Relaxed structures from a DFT study of interstitial H near the interface of Hf0.5Zr0.5O2/SiO2 on Si(001)

They can include metastable forms and reference structures, such as a clean host or a free molecule. Learned potentials proposed many of the starting structures, and made any amorphous part.

A periodic cell (H5Hf17O130Si122Zr16, net moment 1 μB), relaxed in HSE06:
290
Lattice="10.8885 0 0 0 10.8885 0 1.0861 -0.355 38.0228" pbc="T T T"
O 2.877 2.738 0.152
O 8.349 8.127 0.215
Si 4.047 3.87 0.279
Si 9.488 9.283 0.258
Si 1.618 1.74 0.418
Si 2.044 7.075 0.364
Si 4.142 9.409 0.425
Si 7.231 6.986 0.5
Si 7.531 1.816 0.572
Si 9.203 3.587 0.619
Si 0.284 8.169 1.522
Si 2.856 0.068 1.617
Si 5.698 2.818 1.64
Si 8.509 0.035 1.706
Si 3.045 5.477 1.715
Si 5.664 8.209 1.747
Si 8.338 5.401 1.802
Si 0.127 2.773 1.856
Si 4.297 1.421 2.955
Si 9.841 6.809 2.969
Si 1.555 9.545 2.997
Si 7.065 9.591 3.04
Si 1.583 4.172 3.073
Si 4.365 6.814 3.121
Si 9.805 1.305 3.193
Si 6.947 4.125 3.159
Si 5.661 0.081 4.344
Si 8.471 8.187 4.326
Si 8.368 2.723 4.435
Si 2.952 2.756 4.378
Si 0.237 5.504 4.441
Si 2.937 8.197 4.38
Si 0.281 -0.041 4.492
Si 5.662 5.486 4.536
Si 7.143 6.848 5.735
Si 4.301 9.616 5.696
Si 1.625 1.382 5.79
Si 7.003 1.382 5.782
Si 4.275 4.092 5.81
Si 9.748 4.103 5.776
Si 1.589 6.86 5.788
Si 9.762 9.51 5.797
Si 5.871 8.396 6.919
Si 8.394 0.02 7.113
Si 0.205 2.714 7.13
Si 5.649 2.732 7.145
Si 2.855 5.411 7.129
Si 2.969 0.023 7.16
Si 8.405 5.462 7.165
Si 0.217 8.163 7.17
H 4.962 7.431 7.773
Si 4.321 1.381 8.532
Si 9.726 1.363 8.49
Si 1.534 4.081 8.504
Si 7.01 4.087 8.499
Si 9.753 6.809 8.544
Si 1.582 9.533 8.5
Si 7.077 9.591 8.519
Si 3.979 6.489 8.839
Si 11.06 -0.029 9.836
Si 2.955 2.775 9.847
Si 5.689 0.022 9.875
Si 8.347 2.704 9.859
Si 5.665 5.372 9.94
Si 11.096 5.439 9.896
Si 2.891 8.196 9.937
Si 8.367 8.167 9.882
Si 1.564 1.367 11.087
Si 9.678 4.082 11.207
Si 6.985 6.814 11.238
Si 4.36 9.531 11.22
Si 7.021 1.353 11.301
Si 4.312 4.058 11.322
Si 1.547 6.816 11.265
Si 9.698 9.529 11.278
Si 2.966 0.076 12.423
Si 11.056 2.646 12.44
Si 2.96 5.506 12.611
Si 8.331 5.454 12.589
Si 11.07 8.166 12.619
Si 8.322 -0.047 12.703
Si 5.67 2.688 12.703
Si 5.673 8.168 12.651
Si 1.527 4.032 13.717
Si 1.66 9.594 13.759
Si 9.777 1.314 13.936
Si 4.273 1.283 13.971
Si 7.007 4.112 14.043
Si 9.707 6.803 13.964
Si 4.243 6.901 14.063
Si 6.998 9.467 14.166
Si 2.614 2.509 15.081
Si 10.93 5.168 15.077
Si 0.554 0.177 15.171
Si 8.721 2.96 15.199
Si 3.269 8.755 15.231
Si 5.842 5.755 15.332
Si 5.087 10.367 15.259
Si 8.223 7.836 15.487
O 1.547 1.393 15.612
O 9.842 4.068 15.679
O 7.032 6.77 15.792
H 0.829 5.789 16.163
O 3.032 3.326 16.421
O 8.163 2.197 16.532
O 11.204 10.246 16.574
H 5.367 -0.105 16.662
O 5.109 5.388 16.738
O 2.486 8.646 16.7
O 8.896 8.101 16.971
Si 1.286 9.363 17.547
O 6.465 3.547 17.931
Si 7.855 2.725 18.029
Si 2.573 3.386 17.968
O 10.028 5.931 18.004
O 1.057 3.995 18.093
Si 5.302 4.644 18.148
Si 9.782 7.519 18.21
O 11.219 8.256 18.234
O 9.213 3.494 18.508
O 2.642 1.906 18.584
O 3.813 4.204 18.648
Si 10.491 4.512 18.653
O 1.968 10.263 18.706
O 7.467 1.512 18.995
O 5.922 5.575 19.32
Si 2.052 0.762 19.54
O 9.016 7.76 19.646
O 11.434 1.251 19.916
O 6.642 10.101 20.006
O 10.709 4.755 20.227
Si 7.518 0.564 20.287
O 9.107 0.258 20.488
Si 6.367 5.218 20.837
O 2.921 0.608 20.887
Si 10.375 1.032 21.088
O 7.815 4.578 21.118
Si 9.201 8.011 21.242
Hf 5.992 8.819 21.334
O 5.278 4.184 21.482
O 6.354 6.692 21.529
O 10.377 8.964 21.612
O 7.059 1.235 21.672
O 3.256 5.783 21.721
Zr 9.717 4.485 21.843
O 10.027 2.423 21.916
O 4.146 8.259 21.94
O 9.329 6.61 22.102
O 7.857 8.59 22.052
O 2.851 3.173 22.209
Si 3.889 4.39 22.244
O 1.555 7.71 22.201
O 11.025 0.295 22.378
Si 3.02 7.208 22.426
O 5.423 10.277 22.622
Hf 3.131 1.065 22.798
O 11.279 4.806 23.187
Zr 0.692 9.247 23.16
O 2.586 9.991 23.313
Zr 7.582 6.657 23.368
Hf 6.578 0.875 23.567
O 4.88 1.943 23.607
O 1.585 1.841 23.76
O 3.841 4.614 23.9
O 6.464 5.038 23.872
Hf 10.432 1.57 23.983
O 8.406 2 24.039
O 8.851 4.895 23.976
O 3.343 7.224 24.096
O 5.876 7.629 24.1
Hf 1.843 3.847 24.221
Zr 4.437 9.22 24.172
O 11.467 7.85 24.719
O 10.628 -0.232 24.795
Zr 10.424 6.044 24.781
O 8.721 7.465 24.833
O 6.236 10.182 24.941
Hf 5.036 5.944 25.041
O 3.707 0.341 25.125
Zr 7.504 3.638 25.071
O 11 3.084 25.307
O 1.384 5.499 25.497
O 6.568 1.708 25.565
Zr 4.533 2.214 25.765
O 2.702 3.028 25.947
O 5.582 4.041 25.983
Hf 2.147 7.335 26.067
O 3.699 8.787 26.081
O 6.702 6.287 26.377
O 3.757 6.06 26.569
O 8.623 9.77 26.584
O 9.788 6.015 26.658
Zr 6.827 -0.235 26.811
Hf 8.303 7.596 26.84
Hf 10.533 10.457 26.841
O 1.463 0.794 26.924
O 1.269 9.137 26.934
O 7.985 3.765 26.968
Zr 3.023 10.486 26.97
O 9.94 1.484 27.121
Hf 0.929 2.733 27.212
O 4.707 0.911 27.396
O 6.525 8.818 27.623
Zr 6.498 4.941 27.95
O 1.895 6.89 28.108
O 9.963 7.933 28.102
O 7.272 1.16 28.231
O 10.389 3.937 28.262
O 2.246 3.779 28.39
Hf 8.875 2.523 28.454
O 4.912 3.68 28.516
Zr 3.355 5.488 28.559
O 8.025 6.188 28.603
Hf 9.958 5.879 28.817
O 5.206 6.419 28.912
O 10.614 10.344 28.932
O 2.771 9.717 28.951
Zr 11.709 8.528 29.05
Zr 5.606 1.902 29.262
O 0.916 1.88 29.437
O 7.297 3.48 29.477
Hf 5.781 8.346 29.459
O 5.407 10.476 29.696
O 3.74 1.513 29.962
O 11.069 6.948 30.191
O 9.253 1.883 30.339
Hf 2.359 2.973 30.278
O 2.903 5.104 30.445
O 7.385 8.227 30.458
Hf 3.615 10.374 30.587
Zr 10.885 0.499 30.656
O 9.553 4.67 30.823
O 4.429 8.491 30.972
O 0.899 9.372 30.964
O 5.849 2.517 31.324
Zr 7.922 3.262 31.481
O 1.972 0.864 31.678
O 1.063 3.698 31.729
Si 10.589 4.511 32.04
Si 7.726 8.433 32.019
O 3.509 3.388 32.142
O 7.092 4.958 32.173
Hf 11.173 7.874 32.219
O 2.414 7.223 32.334
O 9.186 7.877 32.277
O 9.889 0.134 32.371
O 7.481 9.979 32.394
Zr 2.522 5.195 32.548
Si 4.835 2.611 32.596
O 7.817 1.731 32.715
O 11.242 5.826 32.695
O 3.23 9.855 32.767
O 6.529 7.621 32.85
Si 8.417 0.272 33.013
O 4.271 1.132 32.977
O 4.76 5.978 33.047
Hf 4.077 7.97 33.029
Si 2.762 0.488 33.069
O 9.794 3.61 33.163
Si 6.405 5.972 33.191
O 5.438 3.327 33.93
O 11.207 8.725 34.011
O 1.943 0.794 34.392
O 2.453 5.249 34.503
O 8.262 0.091 34.633
O 7.216 5.865 34.601
Si 10.009 3.454 34.818
O 3.435 7.662 34.892
O 11.53 2.894 35.169
O 8.816 2.522 35.339
O 9.288 7.476 35.337
O 3.499 2.548 35.418
O 9.654 4.922 35.38
Si 10.777 8.159 35.448
Si 1.974 1.959 35.529
Si 5.122 2.814 35.459
Si 2.471 6.503 35.524
Si 7.828 1.268 35.648
O 6.219 1.6 35.61
Si 8.511 6.076 35.567
O 11.855 7.019 35.828
O 5.443 3.825 36.697
O 10.821 9.246 36.684
O 1.894 1.272 36.993
O 2.912 5.934 36.981
O 8.174 0.818 37.149
O 7.894 6.02 37.067
H 5.881 9.632 37.244
H 10.767 3.654 37.311
O 4.156 7.916 37.966

A periodic cell (H5Hf17O130Si122Zr16, charge +1), relaxed in HSE06:
290
Lattice="10.8885 0 0 0 10.8885 0 1.0861 -0.355 38.0228" pbc="T T T"
O 2.855 2.734 0.182
O 8.318 8.124 0.238
Si 4.032 3.857 0.28
Si 9.464 9.274 0.255
Si 1.593 1.733 0.412
Si 2.009 7.061 0.362
Si 4.108 9.404 0.42
Si 7.2 6.979 0.489
Si 7.511 1.804 0.565
Si 9.18 3.58 0.612
Si 0.246 8.155 1.532
Si 2.828 0.064 1.615
Si 5.676 2.791 1.649
Si 8.488 0.025 1.708
Si 3.028 5.47 1.708
Si 5.635 8.204 1.739
Si 8.301 5.389 1.792
Si 0.101 2.764 1.851
Si 4.273 1.392 2.967
Si 9.779 6.803 2.975
Si 1.529 9.54 2.989
Si 7.037 9.582 3.038
Si 1.562 4.165 3.056
Si 4.343 6.809 3.116
Si 9.784 1.297 3.19
Si 6.929 4.106 3.155
Si 5.636 0.047 4.366
Si 2.928 2.748 4.365
Si 8.352 2.71 4.435
Si 0.196 5.49 4.411
Si 2.913 8.197 4.368
Si 8.409 8.175 4.355
Si 5.645 5.474 4.521
Si 0.259 10.841 4.489
Si 1.532 6.865 5.739
Si 4.278 9.571 5.734
Si 1.609 1.382 5.779
Si 6.982 1.372 5.779
Si 4.258 4.087 5.788
Si 9.737 4.094 5.769
Si 7.069 6.831 5.784
Si 9.732 9.507 5.788
Si 8.367 0.007 7.11
Si 0.22 2.732 7.129
Si 5.626 2.728 7.138
Si 2.845 5.452 7.068
Si 5.709 8.247 7.085
Si 2.952 0.031 7.152
Si 8.408 5.462 7.158
Si 11.088 8.169 7.156
Si 4.084 7.033 8.263
Si 4.319 1.374 8.528
Si 9.732 1.357 8.477
Si 7.058 4.032 8.473
Si 1.561 4.114 8.505
Si 9.758 6.808 8.539
Si 1.548 9.56 8.486
Si 7.043 9.563 8.518
H 4.802 5.989 9.228
Si 11.057 -0.012 9.841
Si 2.964 2.776 9.84
Si 5.703 0.031 9.877
Si 8.38 2.682 9.872
Si 11.1 5.441 9.893
Si 2.906 8.239 9.882
Si 8.39 8.182 9.875
Si 5.881 5.221 10.102
Si 1.574 1.376 11.089
Si 9.701 4.078 11.214
Si 1.594 6.806 11.224
Si 4.374 9.541 11.21
Si 7.042 1.345 11.306
Si 7.049 6.851 11.285
Si 9.722 9.532 11.282
Si 4.309 4.026 11.358
Si 2.983 0.082 12.421
Si 11.073 2.647 12.451
Si 8.373 5.446 12.619
Si 2.982 5.517 12.624
Si 11.129 8.165 12.591
Si 8.343 -0.052 12.713
Si 5.703 2.681 12.722
Si 5.678 8.181 12.66
Si 1.546 4.035 13.719
Si 1.684 9.601 13.759
Si 9.792 1.316 13.945
Si 4.288 1.282 13.978
Si 9.761 6.814 13.962
Si 7.026 4.113 14.063
Si 4.264 6.912 14.075
Si 7.016 9.471 14.174
Si 2.633 2.516 15.09
Si 10.961 5.172 15.093
Si 0.567 0.176 15.177
Si 8.741 2.955 15.219
Si 3.284 8.765 15.244
Si 5.861 5.761 15.344
Si 5.109 10.373 15.272
Si 8.259 7.843 15.488
O 1.565 1.393 15.593
O 9.862 4.073 15.666
O 7.078 6.76 15.756
H 0.866 5.788 16.175
O 3.04 3.334 16.422
O 8.192 2.187 16.543
O 11.22 10.245 16.571
H 5.395 -0.091 16.67
O 5.118 5.425 16.744
O 2.498 8.653 16.7
O 8.922 8.104 16.964
Si 1.299 9.37 17.561
O 6.487 3.573 17.873
Si 7.864 2.736 18.037
Si 2.584 3.393 17.98
O 10.047 5.934 17.991
O 1.07 4.005 18.092
Si 5.321 4.656 18.15
Si 9.797 7.519 18.22
O 11.235 8.258 18.233
O 9.226 3.504 18.5
O 2.653 1.909 18.581
O 3.833 4.209 18.639
Si 10.504 4.521 18.666
O 1.984 10.275 18.704
O 7.44 1.545 19.009
O 5.946 5.573 19.319
Si 2.065 0.772 19.554
O 9.021 7.762 19.641
O 11.446 1.258 19.917
O 6.643 10.113 20.002
O 10.717 4.77 20.232
Si 7.518 0.575 20.291
O 9.113 0.28 20.457
Si 6.377 5.226 20.847
O 2.936 0.614 20.892
Si 10.376 1.042 21.085
O 7.823 4.58 21.115
Si 9.205 8.02 21.242
Hf 5.994 8.835 21.343
O 5.282 4.193 21.48
O 6.364 6.704 21.526
O 10.388 8.971 21.592
O 7.072 1.234 21.683
O 3.26 5.788 21.718
O 10.03 2.434 21.909
Zr 9.721 4.493 21.857
O 4.149 8.264 21.929
O 7.865 8.606 22.049
O 9.329 6.619 22.099
O 2.86 3.176 22.21
Si 3.894 4.397 22.247
O 1.558 7.716 22.196
O 11.012 0.298 22.377
Si 3.024 7.214 22.423
O 5.417 10.291 22.626
Hf 3.142 1.071 22.813
O 11.285 4.814 23.188
Zr 0.693 9.25 23.157
O 2.584 9.996 23.311
Zr 7.586 6.671 23.374
Hf 6.582 0.882 23.58
O 4.888 1.957 23.615
O 1.585 1.846 23.756
O 3.844 4.623 23.901
O 6.469 5.051 23.87
Hf 10.433 1.573 23.985
O 8.409 2.01 24.04
O 8.856 4.903 23.972
O 3.347 7.233 24.093
O 5.878 7.642 24.096
Hf 1.847 3.852 24.224
Zr 4.436 9.229 24.177
O 11.47 7.854 24.716
O 10.629 -0.228 24.794
Zr 10.428 6.048 24.787
O 8.726 7.473 24.837
O 6.236 10.188 24.945
Hf 5.039 5.953 25.04
O 3.707 0.351 25.118
Zr 7.507 3.646 25.073
O 11.001 3.091 25.306
O 1.387 5.504 25.5
O 6.574 1.715 25.572
Zr 4.537 2.224 25.774
O 2.703 3.032 25.947
O 5.584 4.049 25.98
Hf 2.148 7.341 26.068
O 3.699 8.794 26.082
O 6.703 6.292 26.376
O 3.76 6.067 26.569
O 8.622 9.773 26.586
O 9.788 6.017 26.662
Zr 6.827 -0.234 26.817
Hf 8.303 7.601 26.844
Hf 10.531 10.463 26.84
O 1.461 0.8 26.924
O 1.267 9.141 26.933
O 7.985 3.769 26.971
Zr 3.02 10.493 26.97
O 9.938 1.489 27.119
Hf 0.925 2.738 27.211
O 4.706 0.912 27.397
O 6.526 8.818 27.626
Zr 6.496 4.945 27.949
O 1.893 6.893 28.108
O 9.961 7.935 28.105
O 7.27 1.16 28.236
O 10.386 3.939 28.266
O 2.243 3.78 28.39
Hf 8.872 2.525 28.454
O 4.91 3.677 28.508
Zr 3.351 5.49 28.556
O 8.022 6.19 28.605
Hf 9.955 5.881 28.819
O 5.202 6.418 28.913
O 2.766 9.72 28.948
O 10.612 10.347 28.931
Zr 11.707 8.531 29.049
Zr 5.603 1.903 29.261
O 0.91 1.881 29.438
O 7.291 3.48 29.478
Hf 5.777 8.346 29.459
O 5.401 10.473 29.695
O 3.737 1.515 29.964
O 11.065 6.951 30.196
O 9.247 1.885 30.342
Hf 2.354 2.973 30.277
O 2.899 5.106 30.445
O 7.381 8.227 30.459
Hf 3.61 10.374 30.584
Zr 10.88 0.501 30.654
O 9.546 4.67 30.828
O 4.423 8.491 30.974
O 0.896 9.374 30.964
O 5.846 2.515 31.328
Zr 7.917 3.26 31.479
O 1.968 0.867 31.68
O 1.058 3.701 31.73
Si 10.584 4.513 32.042
Si 7.718 8.434 32.02
O 3.504 3.39 32.144
O 7.083 4.956 32.172
Hf 11.164 7.875 32.212
O 2.405 7.227 32.338
O 9.178 7.879 32.285
O 9.884 0.132 32.372
O 7.471 9.981 32.395
Zr 2.516 5.198 32.541
Si 4.829 2.612 32.596
O 7.814 1.734 32.726
O 11.234 5.828 32.699
O 3.226 9.857 32.771
O 6.52 7.621 32.851
Si 8.412 0.271 33.01
O 4.264 1.138 32.991
O 4.749 5.979 33.045
Hf 4.07 7.973 33.026
Si 2.757 0.49 33.068
O 9.791 3.61 33.169
Si 6.394 5.973 33.184
O 5.429 3.33 33.934
O 11.201 8.721 34.015
O 1.934 0.796 34.392
O 2.441 5.243 34.503
O 8.26 0.086 34.634
O 7.203 5.863 34.598
Si 10 3.452 34.818
O 3.429 7.657 34.899
O 11.521 2.896 35.182
O 9.278 7.472 35.348
O 3.492 2.545 35.438
O 8.814 2.517 35.355
O 9.641 4.917 35.391
Si 10.768 8.153 35.444
Si 1.964 1.959 35.524
Si 5.115 2.807 35.455
Si 2.461 6.498 35.517
Si 7.821 1.264 35.64
O 6.212 1.597 35.613
Si 8.498 6.072 35.559
O 11.848 7.019 35.842
O 5.435 3.809 36.709
O 10.801 9.238 36.692
O 1.877 1.268 36.994
O 2.895 5.923 36.982
O 8.155 0.807 37.149
O 7.871 6.017 37.061
H 5.845 9.622 37.237
H 10.756 3.652 37.312
O 4.107 7.92 37.988

A periodic cell (H5Hf17O130Si122Zr16, net moment 1 μB), relaxed in HSE06:
290
Lattice="10.8885 0 0 0 10.8885 0 1.0861 -0.355 38.0228" pbc="T T T"
O 2.854 2.727 0.163
O 8.32 8.119 0.22
Si 4.029 3.854 0.295
Si 9.463 9.271 0.27
Si 1.594 1.73 0.424
Si 2.01 7.059 0.377
Si 4.107 9.396 0.431
Si 7.202 6.979 0.506
Si 7.507 1.805 0.583
Si 9.174 3.579 0.627
Si 0.247 8.152 1.544
Si 2.827 0.055 1.623
Si 8.483 0.023 1.719
Si 5.672 2.791 1.665
Si 3.023 5.466 1.723
Si 8.301 5.39 1.81
Si 5.634 8.202 1.754
Si 0.1 2.764 1.859
Si 4.272 1.382 2.975
Si 9.789 6.798 2.991
Si 1.528 9.535 3.005
Si 1.559 4.158 3.074
Si 4.341 6.806 3.131
Si 7.039 9.578 3.054
Si 9.78 1.298 3.2
Si 6.918 4.115 3.175
Si 5.635 0.043 4.381
Si 2.931 2.737 4.372
Si 8.346 2.713 4.445
Si 0.204 5.488 4.437
Si 2.912 8.194 4.389
Si 8.413 8.167 4.363
Si 0.255 10.841 4.499
Si 5.635 5.48 4.552
Si 1.602 1.382 5.788
Si 6.975 1.379 5.793
Si 4.231 4.087 5.804
Si 9.721 4.101 5.785
Si 1.543 6.858 5.774
Si 7.058 6.86 5.804
Si 9.73 9.505 5.797
Si 4.277 9.574 5.753
Si 8.364 0.008 7.113
Si 0.207 2.731 7.132
Si 2.853 5.459 7.113
Si 5.681 8.256 7.112
Si 2.948 0.031 7.161
Si 5.63 2.749 7.151
Si 8.376 5.459 7.175
Si 11.085 8.166 7.165
H 5.404 5.736 7.527
Si 4.405 6.705 8.384
Si 9.737 1.344 8.48
Si 4.319 1.381 8.529
Si 1.549 4.107 8.504
Si 7.011 4.072 8.527
Si 9.746 6.805 8.541
Si 1.594 9.51 8.493
Si 7.04 9.564 8.516
Si 11.079 -0.041 9.83
Si 2.959 2.784 9.843
Si 2.982 8.155 9.841
Si 5.701 0.031 9.877
Si 8.371 2.685 9.857
Si 5.682 5.41 9.929
Si 11.096 5.439 9.893
Si 8.373 8.174 9.882
Si 1.571 1.371 11.075
Si 9.691 4.074 11.205
Si 1.606 6.809 11.209
Si 7.006 6.819 11.249
Si 4.371 9.518 11.191
Si 7.04 1.353 11.297
Si 4.315 4.088 11.304
Si 9.718 9.53 11.269
Si 2.975 0.069 12.396
Si 11.071 2.647 12.439
Si 2.971 5.513 12.618
Si 8.352 5.45 12.589
Si 5.691 8.181 12.645
Si 11.127 8.166 12.573
Si 8.341 -0.048 12.702
Si 5.689 2.715 12.673
Si 1.539 4.033 13.715
Si 1.681 9.598 13.748
Si 4.287 1.293 13.931
Si 9.793 1.318 13.934
Si 9.749 6.809 13.934
Si 7.019 4.115 14.04
Si 4.265 6.916 14.058
Si 7.016 9.475 14.164
Si 2.635 2.509 15.068
Si 10.944 5.171 15.073
Si 0.57 0.178 15.163
Si 8.733 2.96 15.199
Si 3.292 8.771 15.227
Si 5.108 10.391 15.242
Si 5.864 5.765 15.324
Si 8.257 7.841 15.469
O 1.575 1.386 15.598
O 9.846 4.079 15.672
O 7.078 6.76 15.765
H 0.842 5.79 16.161
O 3.055 3.317 16.413
O 8.187 2.193 16.535
H 5.378 -0.062 16.642
O 11.221 10.25 16.568
O 5.128 5.417 16.735
O 2.51 8.663 16.696
O 8.925 8.099 16.956
Si 1.304 9.372 17.544
O 6.491 3.569 17.902
Si 7.871 2.734 18.026
Si 2.593 3.388 17.96
O 10.051 5.933 18.003
O 1.077 3.999 18.087
Si 5.322 4.657 18.138
Si 9.803 7.522 18.203
O 11.241 8.259 18.227
O 9.233 3.497 18.505
O 2.659 1.912 18.586
O 3.835 4.208 18.633
Si 10.512 4.514 18.652
O 1.978 10.272 18.706
O 7.461 1.538 19.004
O 5.937 5.578 19.318
Si 2.064 0.77 19.542
O 9.033 7.767 19.637
O 11.447 1.261 19.918
O 6.648 10.114 20.005
O 10.726 4.755 20.227
Si 7.524 0.577 20.288
O 9.115 0.273 20.476
Si 6.374 5.223 20.838
O 2.932 0.614 20.889
Si 10.382 1.041 21.086
O 7.823 4.584 21.119
Si 9.21 8.017 21.235
Hf 5.998 8.829 21.333
O 5.284 4.19 21.482
O 6.359 6.698 21.528
O 10.384 8.971 21.608
O 7.069 1.239 21.678
O 3.262 5.789 21.72
Zr 9.726 4.492 21.842
O 10.033 2.43 21.916
O 4.152 8.265 21.938
O 7.865 8.596 22.044
O 9.335 6.616 22.096
O 2.858 3.178 22.211
Si 3.895 4.397 22.245
O 1.561 7.717 22.2
O 11.027 0.3 22.377
Si 3.026 7.214 22.426
O 5.43 10.282 22.624
Hf 3.137 1.071 22.801
O 11.285 4.812 23.188
Zr 0.696 9.252 23.16
O 2.59 9.997 23.314
Zr 7.588 6.662 23.366
Hf 6.583 0.881 23.573
O 4.885 1.949 23.61
O 1.589 1.847 23.76
O 3.846 4.621 23.901
O 6.469 5.045 23.873
Hf 10.436 1.575 23.982
O 8.41 2.006 24.042
O 8.857 4.901 23.974
O 3.348 7.231 24.096
O 5.881 7.636 24.1
Hf 1.848 3.853 24.224
Zr 4.442 9.226 24.174
O 11.471 7.855 24.719
O 10.631 -0.226 24.796
Zr 10.428 6.048 24.783
O 8.724 7.469 24.834
O 6.239 10.187 24.945
Hf 5.041 5.95 25.042
O 3.71 0.347 25.127
Zr 7.509 3.644 25.073
O 11.003 3.089 25.308
O 1.387 5.504 25.5
O 6.573 1.714 25.569
Zr 4.537 2.219 25.771
O 2.705 3.033 25.949
O 5.586 4.047 25.983
Hf 2.15 7.34 26.069
O 3.702 8.792 26.082
O 6.703 6.292 26.38
O 3.76 6.064 26.57
O 8.625 9.772 26.586
O 9.789 6.018 26.66
Zr 6.831 -0.232 26.816
Hf 8.305 7.599 26.842
Hf 10.535 10.462 26.842
O 1.465 0.798 26.926
O 1.271 9.141 26.936
O 7.987 3.769 26.972
Zr 3.025 10.491 26.973
O 9.941 1.488 27.123
Hf 0.929 2.736 27.213
O 4.71 0.914 27.4
O 6.526 8.823 27.628
Zr 6.498 4.944 27.951
O 1.898 6.894 28.11
O 9.963 7.935 28.105
O 7.273 1.162 28.235
O 10.389 3.94 28.265
O 2.246 3.781 28.391
Hf 8.875 2.526 28.459
O 4.912 3.681 28.514
Zr 3.355 5.49 28.561
O 8.025 6.19 28.605
Hf 9.957 5.881 28.821
O 5.205 6.421 28.915
O 10.615 10.347 28.933
O 2.77 9.721 28.954
Zr 11.709 8.53 29.054
Zr 5.606 1.904 29.266
O 0.913 1.882 29.439
O 7.295 3.481 29.48
Hf 5.777 8.349 29.462
O 5.406 10.48 29.702
O 3.738 1.517 29.964
O 11.068 6.949 30.194
O 9.251 1.885 30.342
Hf 2.355 2.975 30.281
O 2.901 5.106 30.446
O 7.38 8.227 30.461
Hf 3.614 10.377 30.592
Zr 10.882 0.501 30.659
O 9.549 4.671 30.827
O 4.426 8.495 30.977
O 0.893 9.373 30.968
O 5.845 2.52 31.33
Zr 7.919 3.263 31.486
O 1.969 0.866 31.679
O 1.059 3.7 31.732
Si 10.584 4.513 32.045
Si 7.72 8.432 32.023
O 3.504 3.39 32.145
O 7.084 4.958 32.175
Hf 11.167 7.876 32.225
O 2.407 7.226 32.339
O 9.18 7.875 32.279
O 9.885 0.134 32.373
O 7.476 9.979 32.397
Si 4.83 2.613 32.602
Zr 2.518 5.197 32.551
O 7.813 1.73 32.718
O 11.236 5.828 32.699
O 3.223 9.857 32.772
O 6.522 7.621 32.854
Si 8.413 0.271 33.016
O 4.265 1.134 32.98
O 4.751 5.98 33.047
Hf 4.069 7.972 33.037
Si 2.756 0.49 33.072
O 9.787 3.611 33.167
Si 6.396 5.972 33.192
O 5.428 3.329 33.939
O 11.193 8.725 34.019
O 1.932 0.796 34.392
O 2.446 5.246 34.505
O 8.258 0.089 34.637
O 7.203 5.863 34.603
Si 9.998 3.452 34.824
O 3.426 7.655 34.898
O 11.52 2.894 35.175
O 8.807 2.518 35.343
O 9.274 7.473 35.342
O 3.489 2.544 35.425
O 9.64 4.92 35.384
Si 1.963 1.957 35.533
Si 5.113 2.808 35.467
Si 2.46 6.497 35.529
Si 10.763 8.156 35.455
O 6.209 1.593 35.607
Si 8.497 6.073 35.573
Si 7.818 1.265 35.652
O 11.842 7.014 35.826
O 5.434 3.808 36.714
O 10.805 9.235 36.697
O 1.878 1.264 36.995
O 2.888 5.924 36.988
O 7.873 6.015 37.069
O 8.156 0.815 37.155
H 5.841 9.615 37.245
H 10.733 3.644 37.316
O 4.113 7.907 37.981
